Relaxed structures from a DFT study of C on O's site next to W on Hf's site in HfO2 (P21/c); at a 4-fold site of O

They can include metastable forms, forms that only their symmetry keeps from distorting, and reference structures, such as a clean host or a free molecule. Many lattices were held, and may come from another functional. Learned potentials proposed many of the starting structures, and made any amorphous part.

A supercell with the defect (1 C, 31 Hf, 63 O and 1 W atoms, charge -2, net moment 2 μB), relaxed in r2SCAN:
96
Lattice="1.7293 0 -10.4475 9.3624 0 5.2101 -5.1136 -10.3633 0.0068" pbc="T T T"
O -1.315 -8.691 -9.705
Hf 0.398 -2.388 -9.362
Hf -2.504 -10.154 -8.927
O 4.339 -0.884 -8.651
O -0.748 -6.049 -8.636
O 1.038 -9.031 -7.969
O 1.046 -3.845 -7.944
O 1.539 -6.522 -7.728
O 1.549 -1.339 -7.721
O -1.732 -9.479 -7.053
O 3.364 -4.304 -7.021
Hf -0.038 -5.398 -6.755
Hf 5.09 -0.214 -6.759
Hf 5.166 -5.45 -6.719
Hf 2.19 -7.989 -6.307
Hf 2.205 -2.816 -6.307
Hf 7.301 -2.821 -6.319
O -1.204 -6.913 -6.038
O 3.825 -6.861 -6.031
O 3.899 -1.691 -6.027
O 5.69 -3.822 -5.354
O 5.664 -9.16 -5.309
O 0.589 -9.1 -5.343
O 0.626 -3.918 -5.334
C 6.335 -6.449 -5.183
O 1.091 -6.431 -5.109
O 1.11 -1.237 -5.103
O 6.238 -1.227 -5.127
O 2.914 -8.652 -4.441
O -2.176 -8.633 -4.423
O 8.053 -3.457 -4.443
O 2.928 -3.441 -4.401
Hf 4.717 -7.51 -4.187
Hf -0.456 -7.555 -4.139
Hf -0.449 -2.366 -4.14
Hf 4.676 -2.372 -4.14
Hf 6.833 -4.994 -3.753
Hf 1.771 -10.131 -3.707
Hf 1.762 -4.966 -3.699
Hf -3.338 -10.116 -3.647
O 3.46 -6.052 -3.408
O -1.61 -6.025 -3.445
O 3.486 -0.859 -3.434
O 8.605 -0.867 -3.428
O 0.201 -9.027 -2.727
O 5.317 -9.03 -2.713
O 0.187 -3.844 -2.723
O 5.271 -3.844 -2.717
O 0.679 -6.52 -2.497
O 5.775 -6.509 -2.47
O 0.677 -1.338 -2.493
O 5.802 -1.341 -2.513
O -2.598 -9.528 -1.798
O 2.513 -9.493 -1.804
O 2.485 -4.326 -1.798
O 7.62 -4.311 -1.779
Hf -0.907 -5.419 -1.525
Hf 4.222 -5.403 -1.536
Hf 4.2 -0.212 -1.537
Hf 9.354 -0.212 -1.532
Hf 1.327 -7.995 -1.085
Hf 6.431 -7.989 -1.104
Hf 1.318 -2.822 -1.082
Hf 6.442 -2.816 -1.102
O -2.074 -6.948 -0.859
O 3.036 -6.899 -0.799
O 3.056 -1.755 -0.817
O 8.165 -1.716 -0.825
O -0.229 -9.117 -0.117
O 4.866 -9.098 -0.1
O -0.243 -3.943 -0.106
O 4.872 -3.931 -0.113
O 0.227 -6.451 0.111
O 5.363 -6.434 0.079
O 0.255 -1.282 0.114
O 5.357 -1.262 0.111
O 2.075 -8.65 0.803
O 2.075 -3.476 0.808
O 7.182 -3.434 0.802
Hf -1.348 -7.555 1.061
Hf 3.807 -7.547 1.086
Hf 3.797 -2.383 1.083
Hf 0.891 -10.144 1.517
Hf 6.008 -4.97 1.508
Hf 0.905 -4.98 1.559
O 2.6 -6.087 1.811
O 7.737 -0.856 1.783
O 4.428 -9.008 2.542
O 4.456 -3.845 2.492
O 4.972 -6.516 2.616
O 4.927 -1.335 2.716
O 1.626 -9.502 3.407
O 6.772 -4.301 3.39
Hf 8.48 -0.215 3.691
W 5.471 -7.93 4.198
O 7.299 -1.72 4.401

A supercell with the defect (1 C, 31 Hf, 63 O and 1 W atoms, charge -2, net moment 2 μB), relaxed in HSE06:
96
Lattice="1.7293 0 -10.4475 9.3624 0 5.2101 -5.1136 -10.3633 0.0068" pbc="T T T"
O -1.309 -8.702 -9.722
Hf 0.394 -2.388 -9.362
Hf -2.5 -10.151 -8.928
O -0.755 -6.061 -8.622
O 4.329 -0.897 -8.635
O 1.048 -9.033 -7.977
O 1.056 -3.847 -7.951
O 1.529 -6.519 -7.721
O 1.539 -1.336 -7.714
O -1.722 -9.462 -7.07
O 3.371 -4.29 -7.037
Hf -0.042 -5.398 -6.755
Hf 5.085 -0.212 -6.76
Hf 5.164 -5.453 -6.713
Hf 2.194 -7.989 -6.308
Hf 2.21 -2.816 -6.308
Hf 7.305 -2.819 -6.319
O -1.215 -6.897 -6.021
O 3.815 -6.849 -6.016
O 3.891 -1.675 -6.011
O 0.597 -9.095 -5.35
O 5.7 -3.817 -5.36
O 5.679 -9.159 -5.32
O 0.638 -3.916 -5.34
C 6.319 -6.45 -5.177
O 1.08 -6.432 -5.1
O 1.099 -1.239 -5.097
O 6.228 -1.226 -5.12
O 2.924 -8.672 -4.461
O 8.061 -3.471 -4.459
O -2.168 -8.648 -4.437
O 2.939 -3.456 -4.418
Hf 4.715 -7.509 -4.189
Hf -0.461 -7.555 -4.139
Hf -0.454 -2.365 -4.14
Hf 4.674 -2.373 -4.142
Hf 6.838 -4.999 -3.756
Hf 1.775 -10.13 -3.708
Hf 1.768 -4.965 -3.699
Hf -3.332 -10.117 -3.646
O 3.453 -6.063 -3.394
O -1.619 -6.037 -3.429
O 3.476 -0.876 -3.417
O 8.595 -0.883 -3.41
O 0.211 -9.029 -2.734
O 5.328 -9.033 -2.72
O 0.199 -3.844 -2.729
O 5.283 -3.848 -2.724
O 0.668 -6.518 -2.489
O 5.765 -6.508 -2.462
O 0.667 -1.335 -2.486
O 5.791 -1.342 -2.506
O -2.586 -9.516 -1.817
O 2.522 -9.477 -1.821
O 2.495 -4.31 -1.814
O 7.631 -4.297 -1.793
Hf -0.912 -5.42 -1.524
Hf 4.219 -5.404 -1.537
Hf 4.197 -0.214 -1.537
Hf 9.349 -0.213 -1.532
Hf 1.332 -7.995 -1.085
Hf 6.434 -7.988 -1.104
Hf 1.32 -2.823 -1.081
Hf 6.447 -2.819 -1.103
O -2.081 -6.936 -0.844
O 3.027 -6.883 -0.782
O 3.046 -1.741 -0.8
O 8.155 -1.701 -0.808
O -0.219 -9.116 -0.124
O 4.875 -9.096 -0.107
O -0.234 -3.942 -0.113
O 4.882 -3.93 -0.119
O 0.216 -6.454 0.119
O 5.353 -6.436 0.087
O 0.245 -1.284 0.122
O 5.347 -1.264 0.119
O 2.086 -8.667 0.785
O 2.085 -3.492 0.793
O 7.192 -3.449 0.787
Hf -1.355 -7.555 1.06
Hf 3.802 -7.546 1.087
Hf 3.792 -2.382 1.084
Hf 0.894 -10.143 1.517
Hf 6.011 -4.97 1.51
Hf 0.91 -4.982 1.562
O 2.588 -6.106 1.828
O 7.727 -0.871 1.8
O 4.442 -9.006 2.541
O 4.469 -3.845 2.486
O 4.959 -6.514 2.623
O 4.916 -1.332 2.723
O 1.636 -9.487 3.388
O 6.779 -4.289 3.379
Hf 8.475 -0.214 3.691
W 5.477 -7.932 4.194
O 7.29 -1.705 4.418

A supercell with the defect (1 C, 31 Hf, 63 O and 1 W atoms, charge -2, net moment 2 μB), relaxed in PBEsol:
96
Lattice="1.7293 0 -10.4475 9.3624 0 5.2101 -5.1136 -10.3633 0.0068" pbc="T T T"
O -1.325 -8.683 -9.713
Hf 0.4 -2.383 -9.362
Hf -2.505 -10.152 -8.925
O 4.339 -0.881 -8.65
O -0.754 -6.048 -8.635
O 1.037 -9.029 -7.967
O 1.05 -3.845 -7.942
O 1.54 -6.523 -7.73
O 1.55 -1.341 -7.723
O -1.727 -9.478 -7.056
O 3.371 -4.308 -7.022
Hf -0.036 -5.403 -6.756
Hf 5.095 -0.219 -6.758
Hf 5.177 -5.459 -6.722
Hf 2.192 -7.992 -6.306
Hf 2.206 -2.823 -6.307
Hf 7.298 -2.83 -6.316
O -1.206 -6.912 -6.037
O 3.833 -6.861 -6.028
O 3.898 -1.69 -6.025
O 5.665 -9.155 -5.31
O 0.595 -9.1 -5.34
O 0.627 -3.919 -5.333
O 5.684 -3.827 -5.347
C 6.37 -6.451 -5.192
O 1.092 -6.43 -5.112
O 1.11 -1.235 -5.105
O 6.238 -1.227 -5.127
O -2.172 -8.634 -4.427
O 2.922 -8.647 -4.439
O 8.055 -3.456 -4.443
O 2.929 -3.439 -4.4
Hf 4.729 -7.504 -4.194
Hf -0.453 -7.55 -4.139
Hf -0.445 -2.362 -4.14
Hf 4.677 -2.365 -4.137
Hf 1.771 -10.124 -3.708
Hf 1.762 -4.962 -3.699
Hf 6.828 -4.98 -3.749
Hf -3.342 -10.106 -3.646
O 3.461 -6.053 -3.409
O -1.613 -6.027 -3.444
O 3.48 -0.855 -3.43
O 8.604 -0.866 -3.426
O 0.201 -9.027 -2.726
O 5.318 -9.029 -2.714
O 0.187 -3.845 -2.72
O 5.267 -3.841 -2.71
O 0.678 -6.521 -2.499
O 5.777 -6.511 -2.479
O 0.676 -1.339 -2.495
O 5.8 -1.34 -2.514
O -2.606 -9.52 -1.793
O 2.515 -9.493 -1.804
O 2.487 -4.328 -1.798
O 7.622 -4.309 -1.783
Hf -0.91 -5.429 -1.525
Hf 4.224 -5.409 -1.537
Hf 4.196 -0.214 -1.536
Hf 9.357 -0.218 -1.531
Hf 1.323 -8.001 -1.086
Hf 6.43 -7.993 -1.106
Hf 1.314 -2.829 -1.084
Hf 6.438 -2.818 -1.102
O -2.09 -6.955 -0.86
O 3.032 -6.899 -0.797
O 3.051 -1.755 -0.814
O 8.163 -1.715 -0.824
O -0.233 -9.118 -0.115
O 4.866 -9.097 -0.098
O -0.243 -3.947 -0.104
O 4.871 -3.932 -0.11
O 0.221 -6.453 0.109
O 5.362 -6.433 0.074
O 0.253 -1.28 0.111
O 5.354 -1.26 0.109
O 2.076 -8.65 0.802
O 2.076 -3.476 0.807
O 7.185 -3.435 0.799
Hf -1.35 -7.55 1.061
Hf 3.808 -7.543 1.085
Hf 3.798 -2.379 1.084
Hf 0.887 -10.139 1.518
Hf 6.005 -4.964 1.507
Hf 0.903 -4.976 1.559
O 2.602 -6.087 1.813
O 7.734 -0.857 1.785
O 4.42 -9.004 2.548
O 4.455 -3.846 2.497
O 4.989 -6.525 2.617
O 4.926 -1.338 2.715
O 1.626 -9.504 3.407
O 6.776 -4.299 3.386
Hf 8.482 -0.224 3.69
W 5.454 -7.936 4.202
O 7.296 -1.723 4.402

A supercell with the defect (1 C, 31 Hf, 63 O and 1 W atoms, charge -2, net moment 2 μB), relaxed in RPBE:
96
Lattice="1.7293 0 -10.4475 9.3624 0 5.2101 -5.1136 -10.3633 0.0068" pbc="T T T"
O -1.336 -8.664 -9.677
Hf 0.402 -2.389 -9.364
Hf -2.508 -10.157 -8.924
O -0.732 -6.015 -8.665
O 4.361 -0.852 -8.683
O 1.021 -9.025 -7.958
O 1.032 -3.842 -7.932
O 1.554 -6.528 -7.739
O 1.565 -1.346 -7.731
O -1.752 -9.513 -7.022
O 3.35 -4.338 -6.989
Hf -0.036 -5.399 -6.756
Hf 5.097 -0.216 -6.761
Hf 5.179 -5.455 -6.721
Hf 2.186 -7.99 -6.304
Hf 2.203 -2.82 -6.305
Hf 7.295 -2.825 -6.316
O -1.18 -6.95 -6.073
O 3.852 -6.892 -6.065
O 3.918 -1.72 -6.057
O 5.645 -9.161 -5.302
O 0.578 -9.108 -5.33
O 0.611 -3.923 -5.323
O 5.67 -3.832 -5.343
C 6.37 -6.442 -5.193
O 1.106 -6.427 -5.12
O 1.127 -1.232 -5.113
O 6.255 -1.226 -5.137
O -2.196 -8.6 -4.392
O 2.897 -8.61 -4.403
O 2.904 -3.405 -4.363
O 8.031 -3.424 -4.408
Hf 4.732 -7.504 -4.196
Hf -0.452 -7.556 -4.139
Hf -0.443 -2.366 -4.142
Hf 4.676 -2.367 -4.137
Hf 6.824 -4.988 -3.75
Hf 1.77 -10.128 -3.706
Hf 1.758 -4.967 -3.696
Hf -3.345 -10.112 -3.645
O -1.586 -5.991 -3.481
O 3.506 -0.819 -3.466
O 8.629 -0.832 -3.463
O 3.481 -6.021 -3.441
O 0.186 -9.024 -2.716
O 5.303 -9.023 -2.708
O 0.171 -3.84 -2.711
O 5.251 -3.837 -2.704
O 0.693 -6.525 -2.506
O 5.792 -6.513 -2.484
O 0.692 -1.342 -2.504
O 5.818 -1.342 -2.523
O -2.626 -9.552 -1.762
O 2.491 -9.529 -1.769
O 2.461 -4.365 -1.761
O 7.594 -4.347 -1.742
Hf -0.906 -5.423 -1.526
Hf 4.226 -5.405 -1.538
Hf 4.2 -0.208 -1.538
Hf 9.359 -0.213 -1.534
Hf 1.323 -7.996 -1.084
Hf 6.428 -7.99 -1.104
Hf 1.314 -2.824 -1.083
Hf 6.436 -2.813 -1.102
O -2.067 -6.977 -0.89
O 3.076 -1.789 -0.853
O 8.189 -1.751 -0.861
O 3.059 -6.936 -0.833
O -0.247 -9.119 -0.106
O 4.852 -9.103 -0.091
O -0.258 -3.95 -0.094
O 4.856 -3.935 -0.103
O 0.24 -6.449 0.101
O 5.378 -6.429 0.069
O 0.268 -1.277 0.102
O 5.37 -1.255 0.099
O 2.052 -8.614 0.839
O 2.053 -3.441 0.841
O 7.16 -3.397 0.835
Hf -1.348 -7.551 1.06
Hf 3.81 -7.547 1.084
Hf 3.801 -2.384 1.081
Hf 0.885 -10.143 1.519
Hf 6.007 -4.967 1.507
Hf 0.903 -4.979 1.561
O 7.76 -0.82 1.747
O 2.627 -6.05 1.774
O 4.44 -3.844 2.502
O 4.406 -9.002 2.551
O 5.001 -6.531 2.612
O 4.943 -1.342 2.706
O 1.602 -9.539 3.442
O 6.755 -4.329 3.417
Hf 8.482 -0.22 3.687
W 5.456 -7.936 4.204
O 7.32 -1.758 4.366

A supercell with the defect (1 C, 47 Hf, 95 O and 1 W atoms, charge -2, net moment 2 μB), relaxed in r2SCAN:
144
Lattice="-4.2489 10.3633 -5.2169 4.2489 10.3633 5.2169 11.0918 -5.1816 -5.2374" pbc="T T T"
Hf 7.725 5.395 -8.941
O 6.184 6.516 -7.938
O 6.66 3.839 -7.735
O 6.64 9.04 -7.674
O 8.5 6.077 -7.064
O 8.481 0.877 -7.032
O 3.362 6.044 -7.029
O 8.49 11.231 -6.996
Hf 5.096 4.971 -6.763
Hf 5.085 10.145 -6.751
Hf 7.319 2.36 -6.32
Hf 2.188 7.56 -6.314
Hf 7.296 7.556 -6.322
O 3.922 3.447 -6.059
O 8.938 -1.675 -6.034
O 9.003 3.497 -6.029
O -1.187 8.61 -6.033
O 3.906 8.641 -6.025
O 9.024 8.637 -6.035
O 10.8 1.36 -5.359
O 10.844 6.451 -5.354
O 10.779 -3.975 -5.316
O 5.734 1.256 -5.347
O 0.621 6.43 -5.342
O 5.728 6.443 -5.338
O 0.636 11.608 -5.337
O 5.732 11.62 -5.33
O 10.856 11.616 -5.339
O 6.219 3.938 -5.121
O 1.114 9.1 -5.102
O 6.216 9.107 -5.096
O -2.175 12.032 -4.488
O 8.034 1.741 -4.411
O 2.932 6.916 -4.426
O 8.044 6.903 -4.424
O 2.934 12.093 -4.412
O 8.034 12.099 -4.406
Hf 9.833 -2.325 -4.19
Hf -0.489 13.168 -4.166
Hf 4.663 2.807 -4.15
Hf 9.78 2.806 -4.148
Hf -0.451 7.984 -4.13
Hf 4.648 7.991 -4.135
Hf 9.77 7.993 -4.149
Hf 4.662 13.174 -4.149
Hf 9.773 13.162 -4.149
Hf 11.952 0.19 -3.755
Hf 6.878 0.208 -3.704
Hf 1.756 5.388 -3.712
Hf 6.866 5.4 -3.702
Hf 11.989 5.407 -3.717
Hf 1.754 10.583 -3.701
Hf 6.864 10.581 -3.701
Hf 12.009 10.572 -3.684
Hf 6.883 15.774 -3.722
O 3.508 4.338 -3.459
O 8.578 -0.867 -3.408
O 8.589 4.327 -3.427
O -1.637 9.482 -3.414
O 3.481 9.506 -3.419
O 8.583 9.497 -3.434
O 3.48 14.683 -3.44
O 8.604 14.684 -3.439
O 5.305 1.337 -2.737
O 10.388 1.341 -2.719
O 0.21 6.52 -2.728
O 5.303 6.522 -2.726
O 10.409 6.511 -2.743
O 0.181 11.705 -2.736
O 5.295 11.7 -2.722
O 10.404 11.692 -2.735
O 5.302 16.875 -2.733
O 0.727 3.844 -2.608
O 5.789 -1.342 -2.511
O 5.797 3.844 -2.508
O 10.912 3.844 -2.52
O 0.68 9.035 -2.497
O 5.785 9.032 -2.495
O 10.885 9.024 -2.518
O 0.699 14.209 -2.501
O 5.793 14.201 -2.528
O 2.513 0.834 -1.813
O 7.6 0.863 -1.801
O 7.605 6.043 -1.803
O 12.724 6.042 -1.826
O 2.523 6.065 -1.835
O 2.495 11.232 -1.805
O 7.606 11.217 -1.807
O 2.5 16.4 -1.81
Hf 4.197 -0.205 -1.536
Hf -0.809 4.911 -1.488
Hf 4.199 4.944 -1.539
Hf 9.337 4.964 -1.543
Hf -0.889 10.149 -1.525
Hf 4.223 10.148 -1.515
Hf 9.336 10.141 -1.535
Hf -0.898 15.326 -1.524
Hf 4.23 15.325 -1.546
Hf 6.431 2.369 -1.098
Hf 11.558 2.361 -1.11
Hf 1.321 7.54 -1.085
Hf 6.425 7.553 -1.086
Hf 11.56 7.552 -1.088
Hf 1.323 12.745 -1.091
Hf 6.44 12.739 -1.099
Hf 1.327 17.91 -1.085
W 1.221 2.432 -1.023
O 3.04 3.413 -0.868
O 8.16 3.453 -0.823
O 13.279 3.454 -0.825
O 3.048 8.646 -0.815
O 8.154 8.629 -0.827
O 3.053 13.821 -0.821
O 4.863 6.424 -0.117
O 9.951 6.434 -0.127
O 4.87 11.622 -0.103
C 0.361 3.914 0.051
O 5.338 3.915 0.1
O 10.476 3.931 0.086
O 0.251 9.135 0.107
O 5.358 9.11 0.114
O 10.449 9.111 0.099
O 0.249 14.286 0.115
O 5.372 14.293 0.056
O 0.26 19.449 0.112
O 2.078 6.905 0.787
O 7.168 6.908 0.808
O 12.275 6.896 0.775
O 2.075 12.083 0.798
O 7.189 12.097 0.787
O 2.083 17.252 0.803
Hf 3.784 7.99 1.079
Hf 8.902 7.985 1.073
Hf 3.807 13.177 1.08
Hf 5.991 5.39 1.517
Hf 6.02 10.608 1.56
O 2.645 4.312 1.814
O 2.62 9.503 1.794
O 7.731 9.494 1.776
O 2.605 14.638 1.807
O 4.44 6.519 2.498
O 4.425 11.717 2.536
O 4.927 9.025 2.723
Hf 3.37 10.147 3.7
